Relaxed structures: I41/a BaMoO4(001) on R-3m AgScO2(0001)

3 cells of BaMoO4(001) on 10 of AgScO2(0001), with [100] along [1-100]; the film is strained by −0.8% and −4.6% in the plane and +3.0% along its normal. The learned potential PET-MAD placed the film on the substrate, for up to three pairs of terminations. DFT then relaxed up to 6 Å on each side of the interface, with the rest of the substrate held and the rest of the film rigid, and the same atoms of each slab alone.

The interface (30 Ag, 18 Ba, 18 Mo, 132 O and 30 Sc atoms), relaxed in r2SCAN+rVV10:
228
Lattice="-4.7991 -2.7708 0 7.9985 -13.8537 0 0 0 50.4" pbc="T T F"
Ag 3.298 -14.713 6.506
Ag 1.699 -11.942 6.506
Ag 0.099 -9.171 6.506
Ag -1.501 -6.401 6.506
Ag -3.1 -3.63 6.506
O 3.213 -16.611 7.899
O 1.614 -13.84 7.899
O 0.014 -11.069 7.899
O -1.586 -8.298 7.899
O -3.185 -5.528 7.899
O 4.786 -13.855 7.979
O 3.186 -11.084 7.979
O 1.587 -8.313 7.979
O -0.013 -5.542 7.979
O -1.613 -2.772 7.979
Sc 6.38 -12.935 8.912
Sc 4.78 -10.164 8.912
Sc 3.18 -7.393 8.912
Sc 1.581 -4.622 8.912
Sc -0.019 -1.852 8.912
Sc 4.817 -15.684 9.036
Sc 3.217 -12.913 9.036
Sc 1.617 -10.142 9.036
Sc 0.018 -7.371 9.036
Sc -1.582 -4.601 9.036
O 3.172 -14.789 10.001
O 6.422 -14.759 9.991
O 1.572 -12.018 10.001
O 4.823 -11.989 9.991
O -0.027 -9.247 10.001
O 3.223 -9.218 9.991
O -1.627 -6.477 10.001
O 1.623 -6.447 9.991
O -3.227 -3.706 10.001
O 0.023 -3.676 9.991
Ag 3.199 -14.777 12.053
Ag 1.6 -12.007 12.053
Ag 4.799 -12.007 12.053
Ag 0 -9.236 12.053
Ag 3.199 -9.236 12.053
Ag -1.6 -6.465 12.053
Ag 1.6 -6.465 12.053
Ag -3.199 -3.694 12.053
Ag 0 -3.694 12.053
Ag -1.6 -0.924 12.053
O 3.199 -14.777 14.12
O 1.6 -12.007 14.12
O 4.799 -12.007 14.12
O 0 -9.236 14.12
O 3.199 -9.236 14.12
O -1.6 -6.465 14.12
O 1.6 -6.465 14.12
O -3.199 -3.694 14.12
O 0 -3.694 14.12
O -1.6 -0.924 14.12
Sc 4.799 -13.854 15.148
Sc 3.199 -11.083 15.148
Sc 6.399 -11.083 15.148
Sc 1.6 -8.312 15.148
Sc 4.799 -8.312 15.148
Sc 0 -5.542 15.148
Sc 3.199 -5.542 15.148
Sc -1.6 -2.771 15.148
Sc 1.6 -2.771 15.148
Sc 0 0 15.148
O 3.199 -12.93 16.177
O 6.399 -12.93 16.177
O 1.6 -10.159 16.177
O 4.799 -10.159 16.177
O 0 -7.389 16.177
O 3.199 -7.389 16.177
O -1.6 -4.618 16.177
O 1.6 -4.618 16.177
O -3.199 -1.847 16.177
O 0 -1.847 16.177
Ag 3.199 -12.93 18.244
Ag 6.399 -12.93 18.244
Ag 1.6 -10.159 18.244
Ag 4.799 -10.159 18.244
Ag 0 -7.389 18.244
Ag 3.199 -7.389 18.244
Ag -1.6 -4.618 18.244
Ag 1.6 -4.618 18.244
Ag -3.199 -1.847 18.244
Ag 0 -1.847 18.244
O 4.796 -15.66 20.323
O 3.213 -12.935 20.313
O 6.428 -12.916 20.325
O 1.576 -10.159 20.313
O 4.797 -10.15 20.302
O 0.008 -7.386 20.33
O 3.225 -7.377 20.319
O -1.603 -4.641 20.3
O 1.615 -4.629 20.308
O -0.015 -1.829 20.299
Sc 1.623 -12.018 21.24
Sc 0.009 -3.699 21.224
Sc 4.842 -12.023 21.308
Sc 3.161 -9.224 21.267
Sc -3.21 -3.66 21.28
Sc 6.385 -14.738 21.399
Sc 0.007 -9.183 21.407
Sc -1.597 -6.505 21.384
Sc 1.602 -6.451 21.39
Sc 3.22 -14.797 21.46
O 1.592 -13.796 22.388
O 4.787 -13.803 22.412
O 3.214 -11.071 22.383
O 1.646 -8.307 22.368
O 4.78 -8.336 22.423
O 3.204 -5.567 22.387
O -3.194 -5.522 22.371
O -0.022 -5.507 22.386
O -1.585 -2.78 22.356
O 0.019 -0.038 22.384
Ag -1.385 -4.63 23.838
Ag 0.057 -2 23.819
Ag 3.266 -12.584 23.909
Ag 5 -9.857 23.936
Ag 3.166 -7.506 23.904
O 3.233 -13.809 25.704
O 2.615 -6.268 25.695
O 5.122 -11.094 25.775
O 0.685 -8.687 25.793
O -1.96 -4.109 25.893
O -0.022 -1.302 25.893
Ba 5.54 -14.693 26.587
Ba 2.825 -9.989 26.582
Ba 0.288 -5.493 26.561
Mo -0.75 -9.018 26.736
Mo 1.806 -13.774 26.756
Mo -3.4 -4.35 26.906
O 4.165 -7.83 27.55
O 1.375 -3.218 27.585
O 6.653 -12.484 27.722
O 1.844 -12.275 27.692
O -0.869 -7.614 27.816
O -3.336 -2.998 28.044
O 4.176 -10.866 28.847
O 1.533 -6.253 28.848
O -1.071 -1.618 28.847
O 4.281 -13.77 28.881
O 1.646 -9.148 28.888
O -1.006 -4.541 28.892
Mo 4.215 -12.306 29.877
Ba 0.478 -11.387 29.89
Mo 1.549 -7.685 29.884
Ba -2.204 -6.753 29.919
Mo -1.117 -3.066 29.872
Ba 3.131 -15.989 29.969
O 2.776 -12.365 30.906
O 5.654 -12.205 30.898
O 0.11 -7.747 30.906
O 2.988 -7.587 30.898
O -2.556 -3.129 30.906
O 0.322 -2.969 30.898
O 4.107 -14.676 32.113
O 1.441 -10.058 32.113
O 4.321 -9.893 32.123
O -1.225 -5.44 32.113
O 1.655 -5.275 32.123
O -1.011 -0.657 32.123
Mo 5.543 -14.596 33.138
Ba 1.813 -13.674 33.131
Mo 2.877 -9.978 33.138
Ba -0.853 -9.056 33.131
Mo 0.211 -5.36 33.138
Ba -3.519 -4.438 33.131
O 5.467 -13.142 34.146
O 2.801 -8.524 34.146
O 0.135 -3.907 34.146
O 2.946 -11.428 34.152
O 0.28 -6.81 34.152
O -2.387 -2.192 34.152
O 3.072 -14.53 35.373
O 5.346 -10.045 35.371
O 0.406 -9.912 35.373
O 2.679 -5.427 35.371
O -2.26 -5.294 35.373
O 0.013 -0.809 35.371
Mo 3.146 -15.982 36.384
Ba 4.213 -12.29 36.391
Mo 0.48 -11.364 36.384
Ba 1.547 -7.672 36.391
Mo -2.187 -6.746 36.384
Ba -1.119 -3.054 36.391
O 6.509 -13.289 37.409
O 1.921 -11.281 37.4
O 3.843 -8.671 37.409
O -0.745 -6.663 37.4
O 1.176 -4.053 37.409
O -3.411 -2.045 37.4
O 3.255 -13.587 38.626
O 5.174 -10.982 38.616
O 0.588 -8.969 38.626
O 2.508 -6.364 38.616
O -2.078 -4.351 38.626
O -0.159 -1.746 38.616
Ba 5.546 -14.596 39.632
Mo 1.81 -13.67 39.638
Ba 2.88 -9.978 39.632
Mo -0.856 -9.052 39.638
Ba 0.213 -5.36 39.632
Mo -3.522 -4.434 39.638
O 6.664 -12.352 40.647
O 1.738 -12.211 40.638
O 3.998 -7.734 40.647
O -0.929 -7.593 40.638
O 1.332 -3.116 40.647
O -3.595 -2.975 40.638
O 4.225 -13.779 41.848
O 1.559 -9.161 41.848
O -1.107 -4.543 41.848
O 4.171 -10.785 41.874
O 1.505 -6.167 41.874
O -1.161 -1.549 41.874
Mo 4.202 -12.29 42.828
Mo 1.536 -7.672 42.828
Mo -1.13 -3.054 42.828
Ba 3.14 -15.977 42.889
Ba 0.474 -11.359 42.889
Ba -2.192 -6.741 42.889
O 2.763 -12.338 43.831
O 5.64 -12.258 43.833
O 0.097 -7.72 43.831
O 2.974 -7.641 43.833
O -2.569 -3.102 43.831
O 0.308 -3.023 43.833

The strained slab of I41/a BaMoO4(001) alone (18 Ba, 18 Mo and 72 O atoms), relaxed in r2SCAN+rVV10:
108
Lattice="-4.7991 -2.7708 0 7.9985 -13.8537 0 0 0 32" pbc="T T F"
O 3.199 -13.784 6.95
O -2.131 -4.537 6.949
O 5.139 -11.06 6.971
O 0.534 -9.163 6.951
O 2.475 -6.433 6.972
O -0.19 -1.813 6.971
Ba 5.561 -14.53 7.885
Ba 2.896 -9.913 7.885
Ba 0.229 -5.295 7.885
Mo 1.777 -13.694 7.969
Mo -0.887 -9.074 7.97
Mo -3.552 -4.454 7.969
O 1.751 -12.12 8.813
O -0.91 -7.502 8.818
O -3.578 -2.883 8.82
O 3.906 -7.72 9.05
O 1.244 -3.102 9.045
O 6.572 -12.338 9.052
O 4.258 -13.719 10.104
O 4.147 -10.804 10.131
O 1.592 -9.101 10.104
O 1.483 -6.186 10.131
O -1.073 -4.483 10.104
O -1.183 -1.569 10.13
Ba 3.198 -15.975 11.142
Mo 4.252 -12.27 11.122
Ba 0.532 -11.357 11.141
Mo 1.586 -7.652 11.122
Ba -2.134 -6.739 11.141
Mo -1.08 -3.034 11.122
O 2.819 -12.358 12.146
O 5.697 -12.198 12.138
O 0.153 -7.741 12.146
O 3.031 -7.58 12.138
O -2.513 -3.123 12.146
O 0.365 -2.962 12.138
O 4.15 -14.669 13.353
O 1.484 -10.051 13.353
O 4.364 -9.886 13.363
O -1.182 -5.433 13.353
O 1.698 -5.268 13.363
O -0.968 -0.65 13.363
Mo 5.587 -14.589 14.378
Ba 1.856 -13.667 14.371
Mo 2.921 -9.971 14.378
Ba -0.81 -9.049 14.371
Mo 0.254 -5.353 14.378
Ba -3.476 -4.431 14.371
O 5.51 -13.136 15.386
O 2.989 -11.421 15.392
O 2.844 -8.518 15.386
O 0.323 -6.803 15.392
O 0.178 -3.9 15.386
O -2.343 -2.185 15.392
O 3.115 -14.523 16.613
O 5.389 -10.038 16.611
O 0.449 -9.905 16.613
O 2.723 -5.421 16.611
O -2.217 -5.287 16.613
O 0.056 -0.803 16.611
Mo 3.189 -15.975 17.624
Ba 4.256 -12.283 17.631
Mo 0.523 -11.357 17.624
Ba 1.59 -7.665 17.631
Mo -2.143 -6.74 17.624
Ba -1.076 -3.047 17.631
O 6.552 -13.282 18.649
O 1.965 -11.274 18.64
O 3.886 -8.664 18.649
O -0.702 -6.656 18.64
O 1.22 -4.046 18.649
O -3.368 -2.038 18.64
O 3.298 -13.58 19.866
O 5.217 -10.975 19.856
O 0.632 -8.962 19.866
O 2.551 -6.357 19.856
O -2.034 -4.344 19.866
O -0.115 -1.739 19.856
Ba 5.589 -14.589 20.872
Mo 1.854 -13.663 20.878
Ba 2.923 -9.972 20.872
Mo -0.812 -9.045 20.878
Ba 0.257 -5.354 20.872
Mo -3.479 -4.427 20.878
O 6.707 -12.345 21.887
O 1.781 -12.205 21.878
O 4.041 -7.727 21.887
O -0.885 -7.587 21.878
O 1.375 -3.109 21.887
O -3.551 -2.969 21.878
O 4.268 -13.772 23.088
O 4.214 -10.778 23.114
O 1.602 -9.154 23.088
O 1.548 -6.16 23.114
O -1.064 -4.536 23.088
O -1.118 -1.542 23.114
Ba 3.184 -15.97 24.129
Mo 4.245 -12.283 24.068
Ba 0.517 -11.352 24.129
Mo 1.579 -7.665 24.068
Ba -2.149 -6.734 24.129
Mo -1.087 -3.047 24.068
O 2.807 -12.331 25.071
O 5.683 -12.252 25.073
O 0.141 -7.713 25.071
O 3.017 -7.634 25.073
O -2.526 -3.095 25.071
O 0.351 -3.016 25.073
